Relaxed point defects in SiGa7Ti8Ru8Ir8 (F-43m)

Each is one defect in a periodic cell, named by the atoms that it adds and removes. Nearby atoms may have rearranged, and its site needn't be the most stable one. Unless it was free, the lattice is the bulk crystal's, which may come from another functional.

One interstitial H atom (Ga7HIr8Ru8SiTi8), relaxed in r2SCAN with the lattice free:
33
Lattice="6.0113 -0.0017 -6.0113 0.0241 -6.1844 6.0337 -6.0578 0 -6.0578" pbc="T T T"
Ga -0.046 -3.073 -9.027
Ti -0.051 -0.018 -9.018
Ir -1.571 -1.532 -7.519
Ru 1.463 -1.545 -7.525
Ti -0.069 -3.066 -5.993
Ga 2.965 -3.073 -6.015
Ti 2.956 -0.018 -6.011
Si 5.999 -0.007 -6.003
Ir -1.505 -4.846 -4.557
Ir -4.573 -1.493 -4.553
Ru 1.438 -4.64 -4.517
H -1.548 -3.071 -4.513
Ru 4.508 -1.565 -4.512
Ir 1.458 -1.532 -4.491
Ru -1.56 -1.374 -4.501
Ga 2.978 -6.136 -2.982
Ti -3.026 -3.066 -3.035
Ga 0 -3.063 -2.969
Ti 2.987 -3.066 -2.991
Ir -4.577 -4.641 -1.484
Ru -1.535 -4.601 -1.527
Ir 1.487 -4.628 -1.491
Ir -1.508 -1.493 -1.489
Ru 1.457 -1.469 -1.461
Ru 4.513 -4.64 -1.442
Ti -3.023 -6.123 0.008
Ga -0.018 -6.138 0.014
Ti -0.022 -3.073 0.018
Ga 2.965 -3.063 -0.004
Ir -1.527 -4.558 1.523
Ru 1.523 -4.601 1.531
Ga 3.005 -6.182 3.049
Ti -0.012 -6.123 3.019
